Relaxed structures from a DFT study of interstitial B at the perfect 60° dislocation in Si (Fd-3m)

They can include metastable forms and reference structures, such as a clean host or a free molecule. Learned potentials proposed many of the starting structures, and made any amorphous part.

The defect in the dipole's cell (BSi576, charge -3), relaxed in r2SCAN:
577
Lattice="18.2425 -18.9558 -1.0481 21.6862 18.9558 0.6063 0 0 15.3992" pbc="T T T"
Si 17.637 -2.765 -0.057
Si 24.062 -0.292 -0.086
Si 19.84 -16.197 0.005
Si 22.117 -15.39 0.018
Si 15.484 -3.606 0.007
Si 22.18 -3.503 -0.016
Si 24.412 -2.673 0.03
Si 15.496 -15.444 0.06
Si 15.649 -13.089 0.129
Si 22.287 -13.026 0.069
Si 24.557 -12.263 0.111
Si 17.856 -12.246 0.084
Si 17.907 -9.883 0.104
Si 24.606 -9.872 0.111
Si 20.12 -9.066 0.082
Si 13.494 -6.855 0.142
Si 20.081 -6.696 0.054
Si 26.857 -6.653 0.133
Si 15.639 -5.963 0.086
Si 22.298 -5.884 0.057
Si 29.128 -3.339 0.126
Si 11.294 -3.18 0.141
Si 13.524 -9.181 0.171
Si 26.86 -9.077 0.172
Si 29.113 -5.783 0.185
Si 11.318 -9.93 0.333
Si 10.888 -0.931 0.327
Si 31.541 -2.666 0.36
Si 9.123 -6.139 0.475
Si 38.801 -0.432 0.509
Si 32.165 -0.349 0.481
Si 34.464 0.385 0.535
Si 6.906 -6.776 0.593
Si 9.136 -3.853 0.584
B 28.062 0.979 0.59
Si 4.968 -2.734 0.749
Si 34.96 2.718 0.72
Si 30.703 3.696 0.884
Si 32.977 6.704 0.875
Si 5.419 -0.401 0.964
Si 7.696 0.315 1.033
Si 1.137 0.424 0.967
Si 30.753 6.015 0.99
Si 8.401 2.621 1.13
Si 28.593 9.873 1.125
Si 28.518 2.925 1.254
Si 10.841 3.285 1.339
Si 10.845 5.737 1.295
Si 24.289 5.96 1.348
Si 26.418 6.867 1.286
Si 13.09 9.046 1.314
Si 26.381 9.175 1.275
Si 24.285 13.082 1.335
Si 24.463 3.616 1.402
Si 17.679 5.907 1.421
Si 13.096 6.623 1.356
Si 19.888 6.71 1.412
Si 19.832 9.072 1.387
Si 15.342 9.849 1.369
Si 22.039 9.888 1.355
Si 15.389 12.24 1.372
Si 22.081 12.245 1.383
Si 17.655 13.011 1.408
Si 24.433 15.433 1.41
Si 15.629 2.718 1.489
Si 22.321 2.766 1.519
Si 17.837 3.542 1.502
Si 17.825 15.376 1.46
Si 20.099 16.188 1.469
Si 13.983 -0.464 1.672
Si 20.579 -0.4 1.719
Si 16.124 0.382 1.66
Si 22.759 0.43 1.744
Si 18.773 -15.394 1.941
Si 18.78 -3.56 1.881
Si 14.378 -2.816 1.925
Si 20.968 -2.747 1.875
Si 27.466 -0.46 1.93
Si 16.542 -16.245 1.964
Si 18.946 -13.036 1.998
Si 21.181 -12.227 1.994
Si 21.235 -9.861 2.006
Si 16.804 -9.096 2.033
Si 23.472 -9.07 2.025
Si 16.75 -6.743 2.01
Si 23.445 -6.689 1.993
Si 18.936 -5.92 1.968
Si 25.684 -5.885 2.046
Si 12.362 -3.912 2.044
Si 25.611 -3.498 1.977
Si 14.588 -12.266 2.061
Si 14.619 -9.93 2.09
Si 27.982 -9.929 2.115
Si 30.239 -6.642 2.145
Si 12.432 -6.197 2.118
Si 27.911 -2.735 2.057
Si 32.522 -5.9 2.249
Si 10.229 -9.176 2.293
Si 32.652 -3.517 2.292
Si 34.985 -2.773 2.347
Si 10.225 -6.873 2.357
Si 35.511 -0.446 2.438
Si 37.772 0.377 2.449
Si 31.324 0.652 2.426
Si 5.854 -5.952 2.543
Si 8.113 -2.946 2.545
Si 5.92 -3.623 2.642
Si 29.044 0.989 2.705
Si 33.987 3.613 2.662
Si 10.84 -0.901 2.773
Si 31.793 2.923 2.752
Si 34.067 5.939 2.767
Si 2.181 -0.388 2.894
Si 4.463 0.42 2.933
Si 8.56 -0.663 2.954
Si 4.961 2.751 2.991
Si 29.693 6.805 2.952
Si 29.691 9.112 3.015
Si 7.302 3.471 3.058
Si 7.428 5.859 3.092
Si 27.508 6.067 3.177
Si 9.714 6.595 3.197
Si 11.969 9.887 3.222
Si 25.301 9.953 3.208
Si 25.329 12.278 3.248
Si 12.15 2.617 3.319
Si 25.565 2.769 3.319
Si 27.625 3.744 3.271
Si 14.287 5.865 3.301
Si 21.008 5.922 3.342
Si 16.52 6.682 3.335
Si 23.19 6.74 3.281
Si 16.479 9.059 3.303
Si 23.129 9.094 3.272
Si 18.713 9.854 3.314
Si 18.762 12.22 3.33
Si 20.996 13.034 3.32
Si 19.002 2.748 3.448
Si 14.398 3.483 3.378
Si 21.182 3.564 3.426
Si 21.17 15.391 3.384
Si 23.407 16.235 3.364
Si 12.69 0.297 3.498
Si 17.24 -0.424 3.627
Si 19.407 0.402 3.615
Si 26.102 0.439 3.626
Si 23.921 -0.387 3.7
Si 15.497 -3.606 3.85
Si 22.136 -3.551 3.821
Si 17.647 -2.768 3.795
Si 19.839 -16.192 3.856
Si 15.492 -15.44 3.901
Si 22.113 -15.382 3.868
Si 22.286 -13.021 3.918
Si 17.854 -12.252 3.932
Si 20.111 -9.081 3.929
Si 20.063 -6.717 3.898
Si 15.644 -5.962 3.939
Si 22.277 -5.918 3.902
Si 11.215 -3.004 3.853
Si 24.353 -2.736 3.852
Si 15.645 -13.085 3.967
Si 24.555 -12.26 3.958
Si 17.899 -9.892 3.951
Si 24.605 -9.871 3.959
Si 13.543 -9.193 4.048
Si 26.861 -9.084 4.024
Si 13.513 -6.88 4.044
Si 26.861 -6.666 3.991
Si 29.15 -3.387 4.036
Si 29.122 -5.815 4.068
Si 11.334 -9.92 4.186
Si 31.555 -2.667 4.219
Si 9.13 -6.101 4.311
Si 32.215 -0.35 4.313
Si 6.913 -6.759 4.432
Si 9.126 -3.8 4.407
Si 38.808 -0.435 4.365
Si 34.503 0.385 4.378
Si 4.992 -2.735 4.617
Si 34.951 2.725 4.559
Si 30.797 3.754 4.736
Si 33.004 6.724 4.725
Si 1.123 0.431 4.812
Si 30.785 6.056 4.839
Si 5.518 -0.412 4.856
Si 7.864 0.294 4.971
Si 8.432 2.627 4.992
Si 28.596 9.884 4.965
Si 26.421 6.856 5.094
Si 26.386 9.168 5.105
Si 28.702 2.909 5.176
Si 10.856 3.29 5.198
Si 24.46 3.565 5.245
Si 10.85 5.739 5.151
Si 24.299 5.928 5.188
Si 13.099 6.622 5.208
Si 13.091 9.044 5.168
Si 19.83 9.071 5.239
Si 15.342 9.845 5.223
Si 22.039 9.887 5.205
Si 15.391 12.233 5.229
Si 22.081 12.247 5.235
Si 24.29 13.081 5.198
Si 15.615 2.717 5.336
Si 17.674 5.902 5.273
Si 19.884 6.707 5.264
Si 17.655 13.006 5.26
Si 17.828 15.368 5.314
Si 24.447 15.434 5.275
Si 20.096 16.189 5.318
Si 22.307 2.75 5.36
Si 17.83 3.535 5.352
Si 13.849 -0.508 5.494
Si 16.017 0.37 5.494
Si 20.554 -0.416 5.561
Si 27.252 -0.346 5.629
Si 22.712 0.408 5.562
Si 18.774 -3.573 5.735
Si 20.958 -2.762 5.722
Si 16.533 -16.24 5.814
Si 18.769 -15.397 5.793
Si 18.941 -13.04 5.85
Si 21.178 -12.234 5.847
Si 23.428 -6.705 5.842
Si 18.937 -5.931 5.819
Si 12.29 -3.743 5.808
Si 25.559 -3.516 5.81
Si 14.381 -2.818 5.761
Si 14.599 -12.287 5.916
Si 14.633 -9.959 5.95
Si 21.228 -9.868 5.857
Si 16.806 -9.101 5.884
Si 23.466 -9.082 5.876
Si 16.752 -6.746 5.861
Si 12.386 -6.069 5.934
Si 25.664 -5.897 5.888
Si 27.807 -2.656 5.861
Si 27.983 -9.929 5.969
Si 30.247 -6.656 6.011
Si 10.237 -9.153 6.135
Si 32.526 -5.898 6.104
Si 32.662 -3.512 6.148
Si 10.217 -6.848 6.197
Si 34.994 -2.772 6.201
Si 35.526 -0.445 6.294
Si 37.785 0.378 6.306
Si 31.388 0.638 6.251
Si 5.873 -5.951 6.396
Si 8.176 -2.948 6.418
Si 29.098 0.857 6.368
Si 5.966 -3.617 6.505
Si 34.006 3.607 6.526
Si 31.812 2.927 6.615
Si 34.075 5.936 6.619
Si 2.155 -0.381 6.727
Si 4.419 0.433 6.744
Si 4.958 2.757 6.834
Si 29.704 6.837 6.791
Si 8.762 -0.721 6.912
Si 7.3 3.486 6.899
Si 7.425 5.869 6.939
Si 29.696 9.14 6.859
Si 27.605 3.857 7.034
Si 27.502 6.146 7.01
Si 9.713 6.598 7.048
Si 23.199 6.731 7.118
Si 23.137 9.088 7.114
Si 11.972 9.878 7.084
Si 25.319 9.924 7.06
Si 25.348 12.261 7.1
Si 12.154 2.585 7.179
Si 25.574 2.788 7.178
Si 14.395 3.472 7.233
Si 14.283 5.856 7.155
Si 21.014 5.915 7.19
Si 16.515 6.676 7.186
Si 16.476 9.055 7.155
Si 18.709 9.853 7.164
Si 18.758 12.219 7.182
Si 20.988 13.038 7.166
Si 21.159 15.394 7.232
Si 23.389 16.242 7.207
Si 19 2.743 7.296
Si 21.182 3.555 7.274
Si 17.222 -0.424 7.447
Si 12.76 0.271 7.428
Si 25.971 0.432 7.45
Si 23.831 -0.403 7.521
Si 19.395 0.396 7.452
Si 17.634 -2.765 7.64
Si 19.84 -16.195 7.71
Si 22.117 -15.39 7.721
Si 15.483 -3.602 7.705
Si 22.119 -3.559 7.672
Si 24.329 -2.74 7.696
Si 15.497 -15.443 7.764
Si 15.647 -13.091 7.829
Si 22.286 -13.026 7.771
Si 17.852 -12.253 7.785
Si 24.556 -12.264 7.812
Si 17.897 -9.894 7.804
Si 24.604 -9.873 7.811
Si 20.109 -9.084 7.781
Si 13.501 -6.839 7.841
Si 20.057 -6.722 7.752
Si 26.853 -6.656 7.834
Si 15.644 -5.956 7.785
Si 22.27 -5.924 7.753
Si 29.107 -3.319 7.844
Si 11.296 -3.181 7.841
Si 13.542 -9.159 7.869
Si 26.858 -9.079 7.873
Si 29.105 -5.773 7.896
Si 11.341 -9.891 8.031
Si 10.89 -0.932 8.027
Si 31.543 -2.646 8.058
Si 9.123 -6.143 8.174
Si 38.808 -0.432 8.234
Si 32.234 -0.335 8.178
Si 34.513 0.385 8.232
Si 6.905 -6.78 8.292
Si 9.137 -3.856 8.283
Si 4.969 -2.735 8.448
Si 34.96 2.721 8.423
Si 30.797 3.828 8.576
Si 33.026 6.757 8.569
Si 5.419 -0.401 8.664
Si 7.696 0.314 8.732
Si 1.141 0.426 8.681
Si 30.809 6.116 8.679
Si 29.054 0.9 8.821
Si 8.4 2.62 8.831
Si 28.594 9.867 8.822
Si 28.633 3.152 8.974
Si 10.842 3.282 9.04
Si 10.845 5.734 8.997
Si 24.291 5.947 9.042
Si 26.438 6.818 8.983
Si 13.092 9.037 9.023
Si 26.392 9.139 8.975
Si 22.035 9.898 9.038
Si 24.286 13.085 9.032
Si 24.459 3.593 9.089
Si 17.678 5.904 9.12
Si 13.097 6.617 9.061
Si 19.886 6.709 9.108
Si 19.831 9.072 9.084
Si 15.342 9.844 9.075
Si 15.392 12.235 9.083
Si 22.079 12.252 9.074
Si 17.656 13.01 9.114
Si 24.433 15.436 9.108
Si 15.628 2.716 9.19
Si 22.313 2.752 9.212
Si 17.834 3.54 9.201
Si 17.828 15.373 9.174
Si 20.1 16.189 9.177
Si 13.988 -0.463 9.38
Si 20.543 -0.412 9.424
Si 27.181 -0.298 9.391
Si 16.131 0.381 9.373
Si 22.713 0.409 9.43
Si 18.769 -15.396 9.645
Si 18.768 -3.568 9.583
Si 14.383 -2.814 9.628
Si 20.953 -2.759 9.575
Si 16.536 -16.247 9.671
Si 18.941 -13.038 9.701
Si 21.177 -12.231 9.697
Si 21.229 -9.865 9.707
Si 16.8 -9.102 9.734
Si 23.467 -9.075 9.726
Si 16.744 -6.748 9.711
Si 23.431 -6.696 9.692
Si 18.929 -5.929 9.669
Si 25.665 -5.882 9.734
Si 12.366 -3.909 9.746
Si 25.556 -3.496 9.656
Si 27.795 -2.608 9.698
Si 14.582 -12.274 9.763
Si 14.615 -9.935 9.791
Si 27.98 -9.927 9.816
Si 30.232 -6.634 9.845
Si 12.436 -6.192 9.819
Si 10.237 -9.168 9.995
Si 32.515 -5.89 9.951
Si 32.633 -3.503 9.996
Si 31.154 0.695 9.992
Si 10.228 -6.866 10.059
Si 34.972 -2.769 10.053
Si 5.857 -5.953 10.241
Si 8.115 -2.947 10.244
Si 35.481 -0.439 10.168
Si 37.754 0.377 10.169
Si 5.923 -3.624 10.341
Si 33.96 3.596 10.366
Si 10.842 -0.9 10.474
Si 31.749 2.925 10.451
Si 34.06 5.93 10.466
Si 2.186 -0.388 10.602
Si 4.466 0.42 10.636
Si 8.562 -0.663 10.653
Si 4.962 2.751 10.693
Si 29.716 6.823 10.655
Si 29.696 9.128 10.72
Si 7.302 3.472 10.758
Si 7.428 5.86 10.793
Si 27.541 6.058 10.895
Si 9.713 6.596 10.898
Si 23.175 6.776 10.948
Si 11.966 9.891 10.924
Si 25.304 9.953 10.893
Si 25.332 12.279 10.94
Si 12.152 2.616 11.021
Si 25.548 2.818 11.028
Si 27.639 3.734 11.006
Si 14.289 5.86 11.003
Si 21.008 5.924 11.037
Si 16.521 6.678 11.036
Si 16.481 9.056 11.005
Si 23.123 9.119 10.952
Si 18.715 9.854 11.013
Si 18.765 12.219 11.032
Si 20.998 13.033 11.018
Si 19.002 2.747 11.146
Si 14.4 3.48 11.081
Si 21.179 3.563 11.12
Si 21.173 15.39 11.086
Si 23.408 16.237 11.064
Si 12.691 0.297 11.201
Si 17.26 -0.421 11.344
Si 19.433 0.406 11.343
Si 26.063 0.498 11.278
Si 23.918 -0.381 11.379
Si 22.128 -3.547 11.524
Si 17.654 -2.766 11.504
Si 19.84 -16.194 11.557
Si 15.474 -15.444 11.602
Si 22.113 -15.382 11.569
Si 22.285 -13.02 11.619
Si 17.847 -12.254 11.635
Si 20.109 -9.081 11.631
Si 20.061 -6.716 11.6
Si 15.647 -5.96 11.642
Si 22.275 -5.916 11.604
Si 15.503 -3.603 11.555
Si 11.217 -3.001 11.555
Si 24.341 -2.729 11.553
Si 15.636 -13.089 11.671
Si 24.554 -12.258 11.659
Si 17.896 -9.893 11.654
Si 24.603 -9.868 11.66
Si 13.545 -9.192 11.749
Si 26.856 -9.075 11.721
Si 13.516 -6.878 11.746
Si 26.848 -6.651 11.682
Si 29.095 -5.769 11.739
Si 29.082 -3.316 11.691
Si 11.336 -9.918 11.888
Si 31.494 -2.644 11.904
Si 9.134 -6.096 12.013
Si 31.991 -0.295 11.977
Si 6.918 -6.752 12.135
Si 9.128 -3.796 12.108
Si 38.8 -0.437 12.074
Si 34.363 0.401 12.059
Si 4.995 -2.735 12.315
Si 34.926 2.72 12.262
Si 33.011 6.724 12.428
Si 1.119 0.43 12.517
Si 30.779 3.756 12.458
Si 30.793 6.061 12.544
Si 5.524 -0.412 12.556
Si 7.868 0.294 12.67
Si 8.434 2.628 12.691
Si 28.602 9.893 12.671
Si 10.851 5.741 12.85
Si 26.424 6.882 12.786
Si 26.389 9.19 12.797
Si 10.856 3.292 12.898
Si 24.41 3.698 12.884
Si 24.273 6.025 12.861
Si 13.1 6.623 12.907
Si 13.092 9.044 12.865
Si 19.832 9.072 12.936
Si 15.342 9.847 12.921
Si 22.039 9.89 12.9
Si 15.39 12.237 12.925
Si 22.084 12.248 12.933
Si 24.291 13.083 12.89
Si 15.62 2.717 13.038
Si 28.667 2.984 12.972
Si 17.676 5.901 12.972
Si 19.886 6.709 12.961
Si 17.655 13.008 12.959
Si 17.823 15.37 13.013
Si 24.45 15.435 12.971
Si 20.095 16.185 13.019
Si 22.313 2.77 13.055
Si 17.835 3.534 13.054
Si 13.852 -0.507 13.197
Si 27.201 -0.32 13.222
Si 16.022 0.37 13.199
Si 20.643 -0.384 13.29
Si 22.834 0.446 13.316
Si 18.795 -3.557 13.443
Si 20.985 -2.739 13.437
Si 16.526 -16.244 13.508
Si 18.764 -15.399 13.491
Si 18.94 -13.04 13.549
Si 21.177 -12.232 13.547
Si 23.432 -6.696 13.544
Si 18.947 -5.919 13.523
Si 12.293 -3.741 13.509
Si 25.559 -3.501 13.516
Si 14.383 -2.816 13.464
Si 14.591 -12.289 13.621
Si 21.229 -9.865 13.557
Si 16.806 -9.097 13.586
Si 23.466 -9.076 13.577
Si 16.76 -6.74 13.563
Si 12.389 -6.066 13.636
Si 25.663 -5.885 13.589
Si 27.785 -2.623 13.561
Si 14.632 -9.961 13.652
Si 27.981 -9.922 13.663
Si 30.237 -6.635 13.683
Si 10.245 -9.145 13.837
Si 32.518 -5.885 13.791
Si 32.64 -3.496 13.827
Si 10.222 -6.842 13.9
Si 34.976 -2.765 13.891
Si 35.445 -0.428 13.969
Si 37.737 0.38 13.993
Si 31.242 0.659 14.004
Si 5.873 -5.947 14.097
Si 8.175 -2.946 14.118
Si 28.929 0.889 14.134
Si 5.966 -3.615 14.205
Si 33.989 3.599 14.23
Si 31.794 2.913 14.328
Si 34.065 5.927 14.326
Si 2.162 -0.385 14.423
Si 4.423 0.433 14.442
Si 4.961 2.756 14.533
Si 29.723 6.849 14.501
Si 8.762 -0.72 14.612
Si 7.302 3.487 14.598
Si 7.427 5.871 14.637
Si 29.709 9.151 14.566
Si 27.508 6.231 14.723
Si 9.713 6.603 14.746
Si 25.492 2.973 14.784
Si 27.557 3.965 14.769
Si 23.191 6.754 14.826
Si 23.133 9.103 14.818
Si 11.969 9.892 14.768
Si 25.314 9.94 14.752
Si 25.346 12.272 14.794
Si 12.154 2.587 14.878
Si 14.396 3.474 14.932
Si 14.285 5.858 14.854
Si 21.013 5.923 14.888
Si 16.517 6.677 14.885
Si 16.478 9.055 14.852
Si 18.712 9.852 14.863
Si 18.76 12.217 14.879
Si 20.992 13.03 14.868
Si 21.163 15.387 14.93
Si 23.392 16.238 14.905
Si 19.009 2.748 14.999
Si 21.19 3.565 14.976
Si 17.24 -0.421 15.145
Si 12.755 0.272 15.125
Si 26.174 0.75 15.071
Si 19.42 0.402 15.154
